Relaxed surfaces of CuGeSiP3 (Cm)

Miller indices refer to the conventional cell with roughly a = 12.4 Å, b = 3.7 Å, c = 5.5 Å, beta = 115.9°. A slab's termination, or an adsorbate's site, needn't be the most stable one. Unless it was free, the lattice is the bulk crystal's, which may come from another functional.

A (010) slab (4 Cu, 4 Ge, 12 P and 4 Si atoms), relaxed in r2SCAN with the first 12 atoms held:
24
Lattice="5.319 0 0 0.0235 11.1678 0 0 0 19.7359" pbc="T T F"
P 1.338 0.035 8.935
Si 2.664 1.805 8.935
P 1.466 3.725 8.935
Cu 2.743 5.585 8.935
P 1.372 7.384 8.935
Ge 2.692 9.331 8.935
Cu 0.072 0.001 10.801
P 4.02 1.8 10.801
Ge 0.021 3.747 10.801
P 4.009 5.619 10.801
Si 0.017 7.389 10.801
P 4.137 9.309 10.801
P 3.963 5.622 6.778
P 3.887 9.242 6.936
P 3.786 1.832 6.991
Ge 4.948 3.711 7.488
Si 4.93 7.428 7.535
Cu 4.993 11.145 7.5
Si 2.259 1.844 12.201
Cu 2.322 5.561 12.236
Ge 2.3 9.295 12.248
P 1.138 7.416 12.745
P 1.216 3.658 12.8
P 1.291 0.038 12.958

A (010) slab with O added as an adsorbate (4 Cu, 4 Ge, 1 O, 12 P and 4 Si atoms), relaxed in r2SCAN with the first 12 atoms held:
25
Lattice="5.319 0 0 0.0235 11.1678 0 0 0 19.7359" pbc="T T F"
P 3.963 5.622 5.528
P 3.786 1.832 5.741
P 3.887 9.242 5.686
Ge 4.948 3.711 6.238
Cu 4.993 11.145 6.25
Si 4.93 7.428 6.285
P 1.338 0.035 7.685
Si 2.664 1.805 7.685
P 1.466 3.725 7.685
Cu 2.743 5.585 7.685
P 1.372 7.384 7.685
Ge 2.692 9.331 7.685
P 4.182 1.742 9.441
Ge 0.008 3.819 9.631
P 3.942 5.647 9.601
Si 5.319 7.396 9.649
P 4.085 9.386 9.599
Cu 0.336 0.003 9.761
O 3.318 1.572 10.807
Ge 2.195 9.346 11.046
Cu 2.273 5.494 11.066
Si 1.742 1.663 11.245
P 1.137 7.391 11.544
P 1.022 3.677 11.677
P 0.989 10.981 12.077

A (010) slab with O added as an adsorbate (4 Cu, 4 Ge, 1 O, 12 P and 4 Si atoms), relaxed in r2SCAN with the first 12 atoms held:
25
Lattice="5.319 0 0 0.0235 11.1678 0 0 0 19.7359" pbc="T T F"
P 3.963 5.622 5.528
P 3.786 1.832 5.741
P 3.887 9.242 5.686
Ge 4.948 3.711 6.238
Cu 4.993 11.145 6.25
Si 4.93 7.428 6.285
P 1.338 0.035 7.685
Si 2.664 1.805 7.685
P 1.466 3.725 7.685
Cu 2.743 5.585 7.685
P 1.372 7.384 7.685
Ge 2.692 9.331 7.685
P 3.984 1.757 9.551
P 3.971 5.651 9.604
Si 0.059 7.387 9.586
P 4.189 9.362 9.596
Ge 5.321 3.769 9.665
Cu 0.302 0.063 9.771
Si 2.153 1.693 10.894
Ge 2.383 9.276 11.062
Cu 2.391 5.384 11.151
P 1.187 3.536 11.623
P 1.253 7.275 11.587
P 1.386 11.12 11.937
O 0.214 7.569 12.633

A (010) slab with O added as an adsorbate (4 Cu, 4 Ge, 1 O, 12 P and 4 Si atoms), relaxed in r2SCAN with the first 12 atoms held:
25
Lattice="5.319 0 0 0.0235 11.1678 0 0 0 19.7359" pbc="T T F"
P 3.963 5.622 5.528
P 3.786 1.832 5.741
P 3.887 9.242 5.686
Ge 4.948 3.711 6.238
Cu 4.993 11.145 6.25
Si 4.93 7.428 6.285
P 1.338 0.035 7.685
Si 2.664 1.805 7.685
P 1.466 3.725 7.685
Cu 2.743 5.585 7.685
P 1.372 7.384 7.685
Ge 2.692 9.331 7.685
P 4.285 9.358 9.516
P 3.951 1.712 9.567
P 3.956 5.612 9.581
Si 0.043 7.326 9.621
Ge 5.297 3.747 9.657
Cu 0.35 0.039 9.758
Si 2.112 1.757 10.923
O 3.477 9.534 10.892
Cu 2.304 5.585 11.056
Ge 1.711 9.459 11.289
P 1.22 3.659 11.577
P 0.997 7.336 11.612
P 1.003 0.271 12.092

A (010) slab with O added as an adsorbate (4 Cu, 4 Ge, 1 O, 12 P and 4 Si atoms, net moment 0.2 μB), relaxed in r2SCAN with the first 12 atoms held:
25
Lattice="5.319 0 0 0.0235 11.1678 0 0 0 19.7359" pbc="T T F"
P 3.963 5.622 5.528
P 3.786 1.832 5.741
P 3.887 9.242 5.686
Ge 4.948 3.711 6.238
Cu 4.993 11.145 6.25
Si 4.93 7.428 6.285
P 1.338 0.035 7.685
Si 2.664 1.805 7.685
P 1.466 3.725 7.685
Cu 2.743 5.585 7.685
P 1.372 7.384 7.685
Ge 2.692 9.331 7.685
P 4.036 1.735 9.523
P 4.017 5.579 9.584
P 4.116 9.332 9.573
Ge 0.076 3.659 9.659
Si 0.049 7.4 9.659
Cu 0.244 11.114 9.703
Ge 2.275 9.501 11.031
Cu 2.396 5.677 11.104
P 1.594 3.681 11.398
Si 2.919 1.813 11.532
P 1.226 7.533 11.537
P 1.324 0.196 11.771
O 4.068 2.051 12.547

A (010) slab with O added as an adsorbate (4 Cu, 4 Ge, 1 O, 12 P and 4 Si atoms), relaxed in r2SCAN with the first 12 atoms held:
25
Lattice="5.319 0 0 0.0235 11.1678 0 0 0 19.7359" pbc="T T F"
P 3.963 5.622 5.528
P 3.786 1.832 5.741
P 3.887 9.242 5.686
Ge 4.948 3.711 6.238
Cu 4.993 11.145 6.25
Si 4.93 7.428 6.285
P 1.338 0.035 7.685
Si 2.664 1.805 7.685
P 1.466 3.725 7.685
Cu 2.743 5.585 7.685
P 1.372 7.384 7.685
Ge 2.692 9.331 7.685
P 3.964 1.745 9.581
P 3.991 5.648 9.565
Si 0.074 7.364 9.623
P 4.161 9.324 9.576
Ge 5.324 3.768 9.687
Cu 0.275 0.016 9.764
Si 2.032 1.509 10.763
Ge 2.341 9.226 11.035
Cu 2.57 5.784 11.209
P 1.139 7.41 11.576
P 1.003 3.247 11.803
P 1.377 11.008 11.964
O 2.144 4.199 12.218

A (010) slab with CO added as an adsorbate (1 C, 4 Cu, 4 Ge, 1 O, 12 P and 4 Si atoms), relaxed in r2SCAN with the first 12 atoms held:
26
Lattice="5.319 0 0 0.0235 11.1678 0 0 0 19.7359" pbc="T T F"
P 3.963 5.622 5.528
P 3.786 1.832 5.741
P 3.887 9.242 5.686
Ge 4.948 3.711 6.238
Cu 4.993 11.145 6.25
Si 4.93 7.428 6.285
P 1.338 0.035 7.685
Si 2.664 1.805 7.685
P 1.466 3.725 7.685
Cu 2.743 5.585 7.685
P 1.372 7.384 7.685
Ge 2.692 9.331 7.685
P 4.059 1.783 9.521
P 4.007 5.608 9.603
Si 0.049 7.365 9.646
P 4.119 9.307 9.573
Ge 0.072 3.766 9.653
Cu 0.196 11.123 9.686
Ge 2.283 9.35 11.01
Si 2.498 1.916 11.146
Cu 2.343 5.623 11.064
P 1.269 3.705 11.632
P 1.144 7.467 11.577
P 1.331 0.099 11.75
C 3.595 2.03 12.745
O 3.944 2.02 13.821

A (010) slab with CO added as an adsorbate (1 C, 4 Cu, 4 Ge, 1 O, 12 P and 4 Si atoms), relaxed in r2SCAN with the first 12 atoms held:
26
Lattice="5.319 0 0 0.0235 11.1678 0 0 0 19.7359" pbc="T T F"
P 3.963 5.622 5.528
P 3.786 1.832 5.741
P 3.887 9.242 5.686
Ge 4.948 3.711 6.238
Cu 4.993 11.145 6.25
Si 4.93 7.428 6.285
P 1.338 0.035 7.685
Si 2.664 1.805 7.685
P 1.466 3.725 7.685
Cu 2.743 5.585 7.685
P 1.372 7.384 7.685
Ge 2.692 9.331 7.685
P 3.986 1.762 9.545
P 4.209 9.348 9.53
P 3.98 5.655 9.614
Si 0.074 7.385 9.616
Ge 5.32 3.772 9.664
Cu 0.286 0.073 9.768
Si 2.166 1.694 10.893
Cu 2.316 5.438 11.078
Ge 2.618 9.196 11.217
P 1.206 7.379 11.54
P 1.193 3.534 11.612
P 1.438 11.074 11.881
C 4.121 8.643 12.757
O 4.223 8.622 13.889

A (010) slab with CO added as an adsorbate (1 C, 4 Cu, 4 Ge, 1 O, 12 P and 4 Si atoms), relaxed in r2SCAN with the first 12 atoms held:
26
Lattice="5.319 0 0 0.0235 11.1678 0 0 0 19.7359" pbc="T T F"
P 3.963 5.622 5.528
P 3.786 1.832 5.741
P 3.887 9.242 5.686
Ge 4.948 3.711 6.238
Cu 4.993 11.145 6.25
Si 4.93 7.428 6.285
P 1.338 0.035 7.685
Si 2.664 1.805 7.685
P 1.466 3.725 7.685
Cu 2.743 5.585 7.685
P 1.372 7.384 7.685
Ge 2.692 9.331 7.685
P 4.01 1.766 9.552
P 3.951 5.632 9.617
Si 0.056 7.355 9.639
P 4.165 9.337 9.587
Ge 0.023 3.791 9.652
Cu 0.263 0.026 9.751
Si 2.211 1.772 10.923
Ge 2.327 9.301 11.032
Cu 2.644 5.529 11.507
P 1.211 7.392 11.538
P 1.254 3.625 11.58
P 1.357 0.005 11.89
C 3.544 5.523 13.136
O 4.028 5.52 14.162

A (010) slab (4 Cu, 4 Ge, 12 P and 4 Si atoms), relaxed in r2SCAN with the first 12 atoms held:
24
Lattice="5.319 0 0 0.0235 11.1678 0 0 0 19.7359" pbc="T T F"
P 3.963 5.622 5.528
P 3.786 1.832 5.741
P 3.887 9.242 5.686
Ge 4.948 3.711 6.238
Cu 4.993 11.145 6.25
Si 4.93 7.428 6.285
P 1.338 0.035 7.685
Si 2.664 1.805 7.685
P 1.466 3.725 7.685
Cu 2.743 5.585 7.685
P 1.372 7.384 7.685
Ge 2.692 9.331 7.685
P 4.006 1.76 9.547
P 3.995 5.633 9.595
Si 0.064 7.368 9.646
P 4.166 9.341 9.582
Ge 0.026 3.775 9.658
Cu 0.27 0.027 9.754
Si 2.209 1.759 10.919
Cu 2.324 5.519 11.047
Ge 2.341 9.296 11.042
P 1.233 3.602 11.605
P 1.184 7.408 11.565
P 1.388 11.164 11.897

A (010) slab (4 Cu, 4 Ge, 12 P and 4 Si atoms), relaxed in HSE06+D4 with the first 12 atoms held:
24
Lattice="5.319 0 0 0.0235 11.1678 0 0 0 19.7359" pbc="T T F"
P 3.963 5.622 5.528
P 3.786 1.832 5.741
P 3.887 9.242 5.686
Ge 4.948 3.711 6.238
Cu 4.993 11.145 6.25
Si 4.93 7.428 6.285
P 1.338 0.035 7.685
Si 2.664 1.805 7.685
P 1.466 3.725 7.685
Cu 2.743 5.585 7.685
P 1.372 7.384 7.685
Ge 2.692 9.331 7.685
P 4.021 1.786 9.517
P 4.154 9.31 9.546
Ge 0.044 3.776 9.624
P 4.027 5.627 9.579
Si 0.068 7.364 9.613
Cu 0.193 0.003 9.695
Si 2.271 1.798 10.916
Cu 2.331 5.538 11.018
Ge 2.338 9.304 10.987
P 1.167 7.445 11.532
P 1.23 3.595 11.58
P 1.392 0.023 11.822

A (010) slab with CO added as an adsorbate (1 C, 4 Cu, 4 Ge, 1 O, 12 P and 4 Si atoms), relaxed in HSE06+D4 with the first 12 atoms held:
26
Lattice="5.319 0 0 0.0235 11.1678 0 0 0 19.7359" pbc="T T F"
P 3.963 5.622 5.528
P 3.786 1.832 5.741
P 3.887 9.242 5.686
Ge 4.948 3.711 6.238
Cu 4.993 11.145 6.25
Si 4.93 7.428 6.285
P 1.338 0.035 7.685
Si 2.664 1.805 7.685
P 1.466 3.725 7.685
Cu 2.743 5.585 7.685
P 1.372 7.384 7.685
Ge 2.692 9.331 7.685
P 4.023 1.794 9.522
Ge 0.04 3.794 9.621
P 3.982 5.626 9.596
Si 0.058 7.349 9.607
P 4.156 9.307 9.553
Cu 0.188 0.006 9.693
Si 2.267 1.802 10.915
Ge 2.329 9.303 10.982
Cu 2.627 5.547 11.46
P 1.19 7.425 11.506
P 1.249 3.613 11.56
P 1.385 0.024 11.817
C 3.624 5.535 13.079
O 4.223 5.508 14.032

A (010) slab with CO added as an adsorbate (1 C, 4 Cu, 4 Ge, 1 O, 12 P and 4 Si atoms), relaxed in HSE06+D4 with the first 12 atoms held:
26
Lattice="5.319 0 0 0.0235 11.1678 0 0 0 19.7359" pbc="T T F"
P 3.963 5.622 5.528
P 3.786 1.832 5.741
P 3.887 9.242 5.686
Ge 4.948 3.711 6.238
Cu 4.993 11.145 6.25
Si 4.93 7.428 6.285
P 1.338 0.035 7.685
Si 2.664 1.805 7.685
P 1.466 3.725 7.685
Cu 2.743 5.585 7.685
P 1.372 7.384 7.685
Ge 2.692 9.331 7.685
P 4.055 1.799 9.488
P 4.126 9.288 9.543
Ge 0.071 3.765 9.618
P 4.034 5.606 9.585
Si 0.057 7.359 9.611
Cu 0.172 11.138 9.663
Cu 2.346 5.603 11.035
Ge 2.311 9.329 10.978
Si 2.477 1.896 11.073
P 1.138 7.478 11.541
P 1.248 3.66 11.587
P 1.37 0.072 11.723
C 3.608 2.02 12.686
O 3.995 2.007 13.738
